Relaxed structures from a DFT study of an O vacancy holding one H in amorphous In-Ga-Zn oxide (In:Ga:Zn = 1:2:1)

They can include metastable forms and reference structures, such as a clean host or a free molecule. Learned potentials proposed many of the starting structures, and made any amorphous part.

A periodic cell (Ga36HIn18O98Zn18, charge +1), relaxed in r2SCAN:
171
Lattice="12.8322 0 0 0 12.8322 0 0 0 12.8322" pbc="T T T"
Zn 2.128 2.366 0.007
Ga 2.216 12.184 0.049
O 6.686 8.047 0.094
Zn 7.561 1.435 0.217
O 9.524 7.199 0.279
O 8.724 10.14 0.441
O 11.994 9.067 0.467
O 12.327 6.258 0.562
O 5.817 10.383 0.729
O 10.584 12.355 0.675
O 4.528 0.216 0.779
Ga 10.142 2.805 0.829
O 4.248 8.121 0.84
O 7.676 12.485 0.891
O 6.39 2.769 1
O 4.273 5.301 0.994
O 1.57 3.731 1.124
O 1.585 7.709 1.173
O 2.895 10.787 1.216
O 11.791 2.136 1.323
O 1.638 0.669 1.432
Ga 7.307 9.394 1.379
In 12.435 0.074 1.451
O 7.184 5.49 1.462
Ga 4.586 11.401 1.634
Ga 9.206 11.661 1.741
In 5.558 6.792 1.923
Zn 5.075 1.672 2.028
Zn 8.735 6.584 1.993
Ga 2.267 9.231 2.019
Ga 0.109 3.324 2.122
Ga 7.367 3.834 2.203
O 9.125 3.278 2.278
Zn 3.173 4.293 2.254
Ga 11.932 9.393 2.267
In 0.277 6.397 2.444
O 7.33 8.009 2.653
O 10.627 10.635 2.784
O 7.686 10.565 2.921
O 3.718 2.599 2.965
O 12.05 4.667 2.95
O 0.75 9.788 3.019
O 8.743 0.183 3.09
Zn 2.246 1.361 3.137
O 11.707 7.798 3.202
O 1.972 5.458 3.391
O 3.321 8.665 3.419
O 4.879 11.153 3.445
O 12.194 12.802 3.54
O 5.928 0.809 3.711
Zn 10.308 4.227 3.712
O 9.47 5.973 3.668
Ga 7.176 12.199 3.736
O 0.712 2.541 3.792
O 4.828 6.052 3.764
O 6.641 3.704 3.877
Ga 7.652 9.113 4.173
Zn 3.054 6.872 4.287
Ga 9.378 1.218 4.438
Ga 10.401 7.349 4.441
Ga 11.238 11.42 4.393
O 10.704 2.465 4.534
Ga 4.41 9.52 4.591
Ga 12.254 1.453 4.653
O 2.335 0.323 4.773
Ga 5.875 5.097 4.909
O 9.221 8.725 4.936
Zn 0.638 9.135 4.935
In 4.29 12.639 4.869
In 1.34 4.247 5.022
Ga 6.261 2.184 5.103
O 6.118 9.026 5.143
O 10.186 12.607 5.354
O 7.994 1.699 5.544
O 1.198 7.322 5.472
O 7.402 11.587 5.466
O 11.858 10.175 5.553
O 3.837 8.034 5.902
O 4.243 10.804 5.992
O 5.651 3.69 6.138
O 12.571 4.836 6.112
O 6.565 6.34 6.103
O 11.125 7.328 6.108
O 12.708 0.896 6.337
O 5.105 1.077 6.26
O 2.843 5.321 6.278
O 2.121 2.749 6.415
Ga 1.728 0.943 6.463
O 1.434 9.831 6.678
Zn 6.269 10.593 6.664
O 9.248 4.28 6.762
Ga 12.686 6.596 6.751
Ga 5.437 7.64 6.776
Zn 9.909 8.782 6.814
In 8.906 12.043 6.885
Ga 2.593 7.096 7.004
Zn 8.706 2.553 7.184
Zn 8.112 5.742 7.171
Ga 2.871 10.725 7.24
Zn 11.08 4.327 7.254
Ga 2.913 3.976 7.514
O 2.556 12.52 7.524
In 12.547 10.378 7.653
O 8.775 7.406 7.906
O 6.095 9.023 7.878
O 8.607 10.167 7.853
Ga 5.312 0.653 8.048
Ga 5.934 3.639 7.957
O 10.959 11.723 8.028
O 9.253 0.918 8.055
O 4.237 6.888 8.146
O 1.138 7.052 8.127
O 6.22 11.89 8.213
In 11.62 0.807 8.343
O 6.65 1.967 8.373
O 11.669 5.857 8.428
O 11.574 2.904 8.51
O 11.16 9.032 8.48
O 4.267 3.524 8.626
O 6.982 4.92 8.662
Ga 7.629 8.557 8.831
O 0.886 1.311 8.898
O 3.427 10.102 8.881
O 1.85 4.271 9.075
Ga 0.484 3.014 9.305
In 10.383 7.211 9.337
Zn 5.274 10.568 9.273
O 4.194 0.615 9.508
In 9.923 10.541 9.498
O 0.621 11.23 9.51
In 2.195 12.712 9.689
In 8.003 1.111 9.784
O 8.835 3.032 9.904
In 0.445 5.898 9.851
Ga 4.813 7.025 9.865
O 6.595 7.438 10.018
Ga 7.87 4.551 10.22
Zn 3.519 4.073 10.337
O 8.927 8.787 10.315
O 11.231 0.961 10.527
Ga 2.632 9.664 10.529
O 9.124 5.86 10.575
In 10.757 3.038 10.71
O 8.823 12.141 10.665
O 12.665 3.929 10.758
O 4.375 5.672 11.039
O 3.936 8.367 11.001
O 6.05 10.181 10.959
O 11.645 7.041 11.051
Ga 12.828 10.726 11.22
O 1.006 9.167 11.276
O 10.991 10.768 11.261
O 2.979 11.315 11.296
O 6.608 0.751 11.358
In 4.54 1.008 11.527
H 6.838 4.395 11.489
O 1.507 6.559 11.466
In 8.012 7.317 11.592
O 2.369 0.894 11.678
Ga 10.291 12.797 11.747
O 3.999 3.008 11.903
In 7.215 11.506 11.987
Ga 5.203 9.054 12.28
O 9.387 1.688 12.378
Ga 10.816 5.987 12.425
Ga 0.291 7.714 12.422
O 10.346 4.213 12.473
Zn 10.275 9.293 12.531
Zn 5.381 4.198 12.629
In 3.17 6.659 12.6
O 0.418 11.791 12.649

A periodic cell (Ga36HIn18O98Zn18, charge +1), relaxed in HSE06:
171
Lattice="12.8322 0 0 0 12.8322 0 0 0 12.8322" pbc="T T T"
Zn 2.144 2.347 0.027
Ga 2.204 12.172 0.048
O 6.721 8.064 0.076
Zn 7.558 1.427 0.205
O 9.524 7.18 0.266
O 11.996 9.064 0.478
O 8.735 10.14 0.461
O 12.336 6.269 0.554
O 5.811 10.373 0.738
O 10.589 12.359 0.669
O 4.535 0.201 0.779
Ga 10.149 2.817 0.82
O 4.283 8.082 0.82
O 7.686 12.475 0.877
O 6.397 2.76 1.01
O 4.259 5.296 0.987
O 1.563 3.718 1.127
O 1.59 7.72 1.179
O 2.888 10.775 1.211
O 11.788 2.139 1.327
In 12.429 0.083 1.447
O 1.626 0.658 1.433
Ga 7.305 9.398 1.378
O 7.167 5.484 1.477
Ga 4.576 11.387 1.634
Ga 9.21 11.66 1.732
In 5.55 6.774 1.926
Zn 5.086 1.651 2.035
Zn 8.719 6.585 1.984
Ga 2.245 9.241 2.039
Ga 0.11 3.318 2.127
Ga 7.364 3.829 2.21
O 9.125 3.294 2.259
Zn 3.157 4.295 2.255
Ga 11.932 9.387 2.273
In 0.275 6.393 2.43
O 7.313 8.009 2.643
O 10.636 10.638 2.782
O 3.713 2.589 2.933
O 12.051 4.669 2.929
O 7.673 10.56 2.934
O 0.74 9.793 3.035
O 8.749 0.174 3.086
Zn 2.239 1.364 3.136
O 11.718 7.79 3.201
O 1.952 5.46 3.401
O 3.323 8.666 3.414
O 4.841 11.149 3.447
O 12.196 12.807 3.535
O 5.936 0.789 3.723
Zn 10.311 4.229 3.687
O 9.482 5.982 3.654
O 0.707 2.548 3.802
O 4.828 6.037 3.761
Ga 7.199 12.194 3.753
O 6.635 3.695 3.878
Ga 7.644 9.095 4.165
Zn 3.055 6.873 4.287
Ga 9.385 1.21 4.429
Ga 10.409 7.349 4.438
Ga 11.246 11.424 4.386
O 10.704 2.456 4.516
Ga 4.404 9.522 4.591
Ga 12.253 1.452 4.655
O 2.359 0.331 4.771
Ga 5.873 5.087 4.91
O 9.212 8.708 4.928
In 4.3 12.627 4.877
In 1.335 4.251 5.031
Zn 0.633 9.147 4.959
Ga 6.266 2.172 5.106
O 6.115 9.037 5.139
O 10.189 12.605 5.347
O 8.005 1.708 5.527
O 1.209 7.338 5.495
O 7.414 11.607 5.486
O 11.851 10.192 5.563
O 3.841 8.028 5.898
O 4.229 10.802 5.994
O 5.669 3.679 6.137
O 12.576 4.85 6.11
O 6.554 6.335 6.099
O 11.142 7.337 6.097
O 12.714 0.902 6.337
O 5.107 1.068 6.261
O 2.836 5.315 6.284
Ga 1.732 0.942 6.444
O 2.107 2.752 6.418
O 1.418 9.869 6.692
Zn 6.271 10.596 6.664
O 9.254 4.281 6.787
Ga 12.696 6.605 6.755
Ga 5.437 7.642 6.774
Zn 9.911 8.775 6.809
In 8.932 12.04 6.885
Ga 2.6 7.09 7.006
Zn 8.721 2.544 7.166
Zn 8.101 5.738 7.177
Zn 11.089 4.344 7.264
Ga 2.865 10.74 7.251
Ga 2.895 3.974 7.518
O 2.548 12.534 7.53
In 12.538 10.388 7.664
O 8.786 7.403 7.909
O 6.114 9.016 7.871
O 8.622 10.182 7.853
Ga 5.929 3.621 7.956
O 10.966 11.738 8.042
Ga 5.298 0.642 8.054
O 9.236 0.909 8.056
O 4.242 6.905 8.145
O 1.151 7.041 8.133
O 6.183 11.877 8.212
In 11.633 0.808 8.364
O 6.63 1.953 8.387
O 11.68 5.877 8.431
O 11.571 2.897 8.505
O 11.157 9.042 8.481
O 4.261 3.532 8.611
O 6.979 4.896 8.66
Ga 7.64 8.548 8.825
O 0.866 1.313 8.938
O 3.416 10.1 8.883
O 1.844 4.265 9.078
Ga 0.474 3.023 9.303
In 10.393 7.218 9.336
Zn 5.269 10.548 9.279
O 4.179 0.617 9.514
In 9.924 10.544 9.497
O 0.614 11.244 9.511
In 2.187 12.718 9.695
In 7.997 1.113 9.779
O 8.827 3.023 9.931
In 0.451 5.908 9.856
Ga 4.816 7.033 9.863
O 6.598 7.441 10.016
Ga 7.873 4.553 10.214
Zn 3.54 4.072 10.331
O 8.928 8.79 10.303
O 11.215 0.98 10.533
Ga 2.632 9.664 10.533
O 9.118 5.868 10.557
In 10.753 3.048 10.698
O 12.645 3.95 10.734
O 8.823 12.151 10.669
O 4.361 5.685 11.026
O 11.647 7.039 11.044
O 3.948 8.381 10.998
O 6.05 10.197 10.972
Ga 12.828 10.735 11.215
O 10.991 10.765 11.249
O 6.601 0.741 11.349
O 1.002 9.175 11.27
O 2.959 11.315 11.291
In 4.537 0.994 11.526
H 6.846 4.419 11.493
O 1.512 6.573 11.468
In 8.026 7.322 11.577
O 2.379 0.881 11.688
Ga 10.275 12.82 11.752
O 4.011 2.99 11.89
In 7.219 11.508 11.984
Ga 5.225 9.043 12.279
O 9.385 1.693 12.391
Ga 10.829 5.991 12.42
Ga 0.302 7.725 12.426
O 10.366 4.214 12.46
Zn 10.286 9.309 12.53
In 3.178 6.658 12.589
Zn 5.374 4.169 12.655
O 0.408 11.791 12.652

A periodic cell (Ga36In18O99Zn18), relaxed in r2SCAN:
171
Lattice="12.8322 0 0 0 12.8322 0 0 0 12.8322" pbc="T T T"
Ga 2.242 12.159 0.035
Zn 7.542 1.477 0.092
Zn 2.123 2.322 0.101
O 6.718 7.991 0.153
O 9.469 7.066 0.372
O 11.855 9.058 0.354
O 8.753 10.141 0.431
O 12.354 6.271 0.606
O 10.612 12.411 0.614
O 4.543 0.173 0.749
O 5.856 10.358 0.682
O 7.721 12.513 0.769
Ga 10.103 2.758 0.908
O 4.256 8.118 0.857
O 6.341 2.721 0.993
O 4.293 5.295 1.036
O 1.5 3.706 1.196
O 1.574 7.747 1.197
O 2.928 10.775 1.197
In 12.462 0.089 1.406
O 1.668 0.674 1.413
O 11.746 2.138 1.437
Ga 7.358 9.375 1.364
O 7.291 5.515 1.532
Ga 4.63 11.362 1.617
Ga 9.227 11.678 1.639
Zn 5.026 1.639 2.002
In 5.575 6.811 1.95
Ga 2.286 9.259 2.041
Ga 11.916 9.429 2.141
Ga 7.295 3.794 2.169
Zn 8.844 6.565 2.201
Ga 0.05 3.335 2.251
Zn 3.146 4.271 2.258
O 8.963 2.957 2.366
In 0.293 6.429 2.487
O 7.357 8.028 2.706
O 10.64 10.676 2.699
O 3.674 2.564 2.949
O 0.723 9.835 2.942
O 7.66 10.599 2.904
O 8.811 0.17 3.018
O 12.067 4.738 3.066
Zn 2.166 1.352 3.174
O 11.707 7.877 3.164
O 1.991 5.464 3.429
O 4.877 11.115 3.432
O 3.296 8.714 3.487
O 12.397 12.787 3.483
O 5.94 0.81 3.674
Ga 7.26 12.261 3.729
O 6.531 3.754 3.824
O 4.833 6.147 3.796
Ga 9.258 1.706 3.902
O 0.644 2.513 3.889
O 9.572 6.061 3.881
Ga 7.634 9.187 4.181
Zn 3.035 6.906 4.306
Ga 11.309 11.467 4.264
Zn 10.712 4.579 4.53
Ga 10.448 7.567 4.474
O 10.719 2.592 4.57
Ga 12.081 1.332 4.723
Ga 4.436 9.543 4.663
O 2.386 0.328 4.789
Ga 5.856 5.142 4.911
Zn 0.65 9.215 4.889
In 4.338 12.602 4.859
In 1.284 4.245 5.043
O 9.215 8.867 4.957
O 10.409 0.025 5.107
Ga 6.213 2.212 5.057
O 8.027 1.869 5.29
O 6.174 9.117 5.277
O 1.19 7.386 5.453
O 11.879 10.258 5.485
O 7.474 11.725 5.461
O 3.894 8.04 5.946
O 12.393 4.96 5.961
O 4.202 10.825 6.001
O 5.606 3.714 6.104
O 6.599 6.379 6.082
O 5.107 1.091 6.232
O 11.128 7.493 6.157
O 2.762 5.351 6.311
O 12.739 0.921 6.39
Ga 1.753 0.965 6.432
O 2.097 2.79 6.455
O 9.457 4.428 6.494
In 9.192 12.213 6.617
Ga 12.683 6.712 6.738
O 1.41 9.86 6.669
Zn 8.972 2.633 6.825
Ga 5.512 7.688 6.833
Zn 6.709 10.561 6.849
Zn 9.772 8.832 6.888
Ga 2.632 7.131 7.031
Zn 8.209 5.803 7.051
Ga 2.852 10.752 7.24
Zn 11.139 4.421 7.435
Ga 2.896 4.014 7.549
O 2.543 12.548 7.543
O 8.667 10.407 7.598
In 12.516 10.413 7.619
O 9.316 1.068 7.869
Ga 5.945 3.615 7.911
Ga 5.246 0.616 8.029
O 8.724 7.43 8.013
O 10.988 11.809 7.987
O 1.158 7.081 8.12
O 6.238 8.943 8.059
O 4.273 6.901 8.172
O 6.119 11.852 8.251
In 11.678 0.867 8.363
O 6.561 1.932 8.353
O 11.691 5.985 8.446
O 11.615 2.965 8.549
O 7.146 4.838 8.467
O 11.121 9.096 8.494
O 4.294 3.671 8.638
O 3.391 10.043 8.861
O 0.892 1.364 8.985
O 1.824 4.293 9.118
Ga 7.545 8.275 9.237
Zn 5.246 10.455 9.249
Ga 0.472 3.043 9.425
In 10.356 7.287 9.438
In 9.825 10.603 9.391
O 4.124 0.727 9.484
O 0.606 11.255 9.495
In 8.004 1.12 9.615
In 2.178 12.723 9.704
O 8.894 2.99 9.846
In 0.447 5.949 9.876
Ga 4.737 6.954 9.929
Ga 7.954 4.529 10.071
O 6.533 7.177 10.293
Zn 3.466 4.004 10.371
O 8.96 8.857 10.37
O 11.254 0.994 10.519
Ga 2.625 9.66 10.536
O 9.187 5.841 10.558
O 8.803 12.2 10.559
In 10.711 3.038 10.83
O 12.6 3.998 10.823
O 6.123 10.078 10.908
O 3.937 8.369 11.018
O 4.185 5.647 11.073
O 11.634 7.061 11.114
Ga 12.779 10.738 11.189
O 10.944 10.843 11.17
O 6.596 0.749 11.266
O 0.982 9.191 11.262
O 3.019 11.311 11.273
In 4.533 1.004 11.509
O 1.483 6.611 11.495
O 6.966 4.579 11.619
O 2.356 0.874 11.691
Ga 10.3 12.768 11.673
In 7.203 11.504 11.909
O 3.926 2.975 11.95
In 7.749 6.473 12.068
Ga 5.268 8.986 12.265
Zn 10.104 9.15 12.293
O 9.415 1.725 12.351
Ga 0.254 7.751 12.428
Ga 10.838 5.976 12.5
Zn 5.342 4.184 12.564
O 10.316 4.216 12.619
O 0.438 11.748 12.647
In 3.127 6.654 12.673

A periodic cell (Ga36HIn18O98Zn18, net moment 1 μB), relaxed in r2SCAN:
171
Lattice="12.8322 0 0 0 12.8322 0 0 0 12.8322" pbc="T T T"
Zn 7.452 1.415 0.129
O 6.658 7.926 0.137
Ga 2.183 12.211 0.073
O 11.887 9.221 0.42
O 8.764 10.073 0.415
O 9.258 6.876 0.497
O 10.532 12.461 0.635
O 12.319 6.341 0.727
O 5.845 10.316 0.703
O 4.492 0.18 0.791
O 4.187 8.092 0.843
O 7.686 12.455 0.768
Ga 10.029 2.735 0.872
O 6.258 2.713 0.991
O 4.152 5.301 1.058
O 1.424 3.664 1.174
O 1.536 7.763 1.203
O 2.925 10.761 1.152
Ga 7.366 9.296 1.331
In 12.397 0.105 1.424
O 11.703 2.174 1.401
O 1.586 0.565 1.487
Ga 4.616 11.357 1.605
O 7.154 5.442 1.66
Ga 9.163 11.661 1.665
In 5.495 6.787 1.94
Ga 2.258 9.276 2.023
Zn 4.945 1.632 2.055
Ga 12.802 3.417 2.243
Ga 7.243 3.713 2.231
Zn 3.037 4.173 2.204
Ga 11.842 9.516 2.195
O 8.909 2.907 2.325
Zn 8.7 6.476 2.314
In 0.278 6.537 2.681
O 7.302 8.009 2.712
O 10.547 10.741 2.752
O 0.696 9.92 2.897
O 7.644 10.569 2.909
O 8.683 0.16 3.043
O 3.632 2.557 3.049
O 11.991 4.809 3.098
O 11.51 7.934 3.096
Zn 2.122 1.327 3.157
O 2.003 5.373 3.431
O 3.326 8.72 3.435
O 4.919 11.153 3.427
O 12.248 12.83 3.519
O 5.886 0.833 3.731
Ga 7.135 12.211 3.737
O 4.86 6.182 3.826
O 0.644 2.565 3.86
O 6.588 3.694 3.93
Ga 9.249 1.569 4.05
O 9.453 6.071 3.995
Ga 7.628 9.159 4.163
Zn 3.03 6.888 4.251
Ga 11.129 11.566 4.33
O 10.713 2.583 4.437
Zn 10.621 4.545 4.489
Ga 10.399 7.569 4.495
Ga 4.432 9.542 4.62
Ga 12.135 1.437 4.685
O 2.273 0.332 4.834
O 1.011 7.47 4.785
Zn 0.616 9.447 4.806
Ga 5.838 5.106 4.909
In 4.231 12.616 4.858
O 9.161 8.839 5.033
In 1.474 4.14 5.088
O 10.239 0.115 5.184
Ga 6.178 2.174 5.161
O 6.163 9.099 5.269
O 8.023 1.894 5.459
O 11.773 10.338 5.494
O 7.371 11.81 5.508
O 4.103 10.789 5.929
O 3.916 7.988 5.95
O 5.407 3.7 6.088
O 12.715 4.998 6.086
O 6.68 6.307 6.076
O 11.198 7.453 6.148
O 3.032 5.297 6.196
O 4.982 1.087 6.263
Ga 0.08 6.84 6.271
O 12.721 1.088 6.384
O 9.836 4.521 6.382
O 2.368 2.746 6.473
Ga 1.751 0.977 6.555
O 1.309 9.889 6.602
Ga 5.639 7.707 6.709
In 9.004 12.473 6.746
Zn 8.438 5.84 6.826
Zn 8.896 2.892 6.912
Zn 9.805 8.909 6.899
Zn 6.712 10.567 6.859
Ga 3.789 3.782 7.012
Ga 2.964 6.905 7.137
Ga 2.811 10.665 7.221
Zn 11.414 4.591 7.503
O 8.646 10.539 7.577
In 12.456 10.539 7.595
O 2.59 12.471 7.555
O 1.266 7.139 7.754
Ga 5.124 0.51 8.034
O 8.817 7.389 7.979
O 6.296 8.89 8.02
O 10.931 11.94 7.99
O 9.352 1.334 8.07
O 7.859 4.317 8.101
O 4.452 6.843 8.206
O 5.884 11.705 8.22
O 6.61 1.63 8.265
In 11.645 1.002 8.355
O 11.102 9.165 8.464
Ga 6.339 3.396 8.688
O 4.591 3.824 8.671
O 0.979 1.35 8.757
O 11.777 3.122 8.752
O 3.315 9.883 8.821
O 11.749 5.936 8.877
O 1.909 4.406 9.125
Ga 7.574 8.175 9.185
Zn 5.18 10.279 9.253
Ga 0.753 3.021 9.408
In 9.778 10.658 9.367
O 4.055 0.862 9.488
In 10.404 7.373 9.51
O 0.577 11.271 9.47
In 0.811 6.139 9.593
In 2.161 12.725 9.708
In 7.922 1.147 9.818
Ga 8.729 4.283 9.81
Ga 4.747 6.967 9.99
O 6.561 7.046 10.223
O 7.343 3.161 10.342
Zn 3.476 4.045 10.263
O 8.9 8.897 10.279
O 11.236 0.94 10.512
Ga 2.573 9.675 10.536
O 9.11 5.87 10.571
O 8.749 12.195 10.586
In 11.071 2.995 10.931
O 6.054 9.995 10.923
O 3.876 8.363 11.016
O 4.089 5.692 11.095
O 10.908 10.856 11.149
O 0.317 3.209 11.184
O 0.921 9.191 11.229
Ga 12.749 10.766 11.174
O 2.973 11.327 11.247
O 6.468 0.59 11.343
O 11.266 7.443 11.432
O 1.296 6.614 11.485
In 4.447 1.044 11.556
O 2.3 0.89 11.697
Ga 10.267 12.734 11.675
O 3.902 3.034 11.85
In 7.151 11.416 11.919
H 6.609 4.837 11.974
In 7.628 6.34 12.049
Zn 10.175 9.129 12.245
O 9.312 1.761 12.251
Ga 5.203 8.959 12.302
Zn 1.672 2.544 12.5
Ga 0.139 7.814 12.491
O 10.442 4.21 12.586
O 0.383 11.814 12.597
Zn 5.216 4.191 12.655
Ga 10.767 6.048 12.69
In 2.989 6.651 12.684

A periodic cell (Ga36HIn18O98Zn18, net moment 1 μB), relaxed in HSE06:
171
Lattice="12.8322 0 0 0 12.8322 0 0 0 12.8322" pbc="T T T"
Zn 7.469 1.419 0.102
O 6.687 7.948 0.119
Ga 2.173 12.213 0.055
O 11.9 9.222 0.43
O 8.778 10.071 0.439
O 9.257 6.858 0.498
O 10.54 12.459 0.626
O 12.327 6.354 0.739
O 5.84 10.316 0.703
O 7.708 12.455 0.747
O 4.496 0.164 0.776
O 4.218 8.062 0.813
Ga 10.037 2.758 0.894
O 6.289 2.709 0.998
O 4.147 5.296 1.04
O 1.404 3.652 1.198
O 1.547 7.771 1.208
O 2.903 10.767 1.153
Ga 7.361 9.309 1.329
In 12.385 0.115 1.425
O 1.56 0.608 1.443
O 11.696 2.182 1.436
Ga 4.6 11.347 1.599
O 7.135 5.442 1.687
Ga 9.173 11.661 1.654
In 5.488 6.774 1.931
Zn 4.968 1.615 2.035
Ga 2.235 9.291 2.037
Ga 7.247 3.714 2.24
Zn 3.029 4.174 2.198
Ga 11.844 9.516 2.201
O 8.915 2.922 2.343
Ga 12.795 3.422 2.28
Zn 8.675 6.487 2.317
In 0.281 6.539 2.687
O 7.288 8.025 2.704
O 10.56 10.752 2.75
O 0.687 9.926 2.913
O 7.634 10.582 2.919
O 8.71 0.171 3.032
O 3.643 2.544 3.003
Zn 2.117 1.349 3.132
O 12.002 4.823 3.123
O 11.525 7.94 3.106
O 1.994 5.367 3.443
O 3.326 8.716 3.421
O 4.871 11.139 3.419
O 12.263 0.008 3.514
O 5.899 0.807 3.731
O 4.858 6.172 3.81
Ga 7.184 12.228 3.754
O 0.642 2.572 3.885
O 6.575 3.687 3.925
Ga 9.25 1.594 4.034
O 9.464 6.082 3.987
Zn 3.032 6.889 4.242
Ga 7.621 9.164 4.157
Ga 11.148 11.575 4.321
O 10.717 2.588 4.441
Zn 10.614 4.552 4.507
Ga 10.401 7.574 4.493
Ga 4.421 9.546 4.608
Ga 12.126 1.435 4.694
O 2.296 0.336 4.797
O 1.01 7.466 4.798
Zn 0.6 9.438 4.825
In 4.238 12.6 4.846
Ga 5.828 5.099 4.898
O 9.151 8.831 5.026
Ga 6.175 2.165 5.147
In 1.459 4.151 5.102
O 10.258 0.122 5.174
O 6.154 9.109 5.261
O 8.021 1.911 5.432
O 11.771 10.358 5.503
O 7.423 11.813 5.514
O 3.918 7.973 5.938
O 4.065 10.786 5.914
O 5.388 3.685 6.058
O 12.719 5.004 6.109
O 6.665 6.298 6.068
O 11.212 7.468 6.136
O 4.988 1.065 6.25
O 3.022 5.284 6.211
Ga 0.085 6.841 6.286
O 12.728 1.092 6.388
O 9.832 4.515 6.406
Ga 1.755 0.972 6.498
O 2.364 2.74 6.456
O 1.293 9.891 6.624
Ga 5.639 7.711 6.696
In 9.059 12.452 6.742
Zn 8.419 5.827 6.838
Zn 8.884 2.88 6.909
Zn 9.813 8.896 6.898
Zn 6.746 10.567 6.856
Ga 3.789 3.763 6.993
Ga 2.973 6.897 7.132
Ga 2.794 10.678 7.221
Zn 11.418 4.593 7.527
O 2.547 12.482 7.538
O 8.675 10.541 7.579
In 12.453 10.539 7.608
O 1.283 7.124 7.763
Ga 5.128 0.492 8.02
O 8.83 7.378 7.978
O 6.314 8.883 8.005
O 10.945 11.946 8
O 9.339 1.311 8.058
O 7.834 4.301 8.107
O 4.457 6.864 8.201
O 5.883 11.69 8.193
O 6.596 1.62 8.271
In 11.655 1.004 8.371
O 11.105 9.168 8.47
Ga 6.324 3.376 8.706
O 4.582 3.811 8.652
O 0.942 1.351 8.816
O 11.75 3.12 8.786
O 3.31 9.915 8.823
O 11.764 5.964 8.881
O 1.864 4.384 9.207
Ga 7.586 8.167 9.168
Zn 5.187 10.276 9.243
In 9.786 10.652 9.368
O 4.061 0.803 9.48
Ga 0.709 3.007 9.484
In 10.41 7.376 9.52
O 0.577 11.271 9.472
In 0.817 6.145 9.6
In 2.152 12.73 9.699
In 7.92 1.126 9.794
Ga 8.703 4.285 9.806
Ga 4.749 6.987 9.982
O 6.56 7.071 10.219
O 7.349 3.137 10.337
Zn 3.49 4.052 10.266
O 8.905 8.895 10.26
O 11.191 0.934 10.5
O 9.098 5.873 10.545
Ga 2.573 9.686 10.535
O 8.746 12.188 10.584
O 6.054 10.025 10.928
In 11.012 2.97 10.954
O 3.894 8.392 10.999
O 4.078 5.719 11.075
O 10.913 10.851 11.143
O 0.241 3.15 11.248
O 0.924 9.199 11.231
Ga 12.756 10.771 11.174
O 2.944 11.338 11.245
O 6.475 0.585 11.329
O 11.26 7.442 11.444
In 4.452 1.036 11.538
O 1.302 6.632 11.485
O 2.316 0.9 11.691
Ga 10.267 12.712 11.669
O 4.016 3.024 11.795
In 7.143 11.432 11.918
H 6.659 4.862 11.978
In 7.645 6.373 12.028
O 9.335 1.785 12.275
Ga 5.224 8.958 12.29
Zn 10.19 9.137 12.256
Ga 0.148 7.82 12.499
Zn 1.56 2.457 12.571
O 10.444 4.221 12.6
O 0.371 11.83 12.592
Zn 5.253 4.181 12.669
Ga 10.778 6.052 12.708
In 2.998 6.651 12.675
